Relaxed crystal structures

TiNb3C4 (Cmmm), relaxed in PBEsol:
{"group": "Cmmm", "cell": {"a": 6.244, "b": 8.823, "c": 3.122}, "sites": [["Ti", "2a", 0, 0, 0], ["Nb", "2b", 0.5, 0, 0], ["Nb", "4f", 0.25, 0.25, 0.5], ["C", "4h", 0.2454, 0, 0.5], ["C", "4i", 0, 0.2475, 0]]}

NbVCo (Cmcm), relaxed in r2SCAN:
{"group": "Cmcm", "cell": {"a": 4.988, "b": 8.386, "c": 7.891}, "sites": [["Nb", "8f", 0, 0.3309, 0.0632], ["V", "4a", 0, 0, 0], ["V", "4c", 0, 0.8114, 0.25], ["Co", "8g", 0.2536, 0.0756, 0.25]]}

NbNiAs2 (Pnma), relaxed in r2SCAN:
{"group": "Pnma", "cell": {"a": 5.611, "b": 3.5, "c": 12.578}, "sites": [["Nb", "4c", 0.0074, 0.25, 0.1711], ["Ni", "4c", 0.0191, 0.25, 0.4117], ["As", "4c", 0.1474, 0.25, 0.6907], ["As", "4c", 0.1999, 0.25, 0.9629]]}
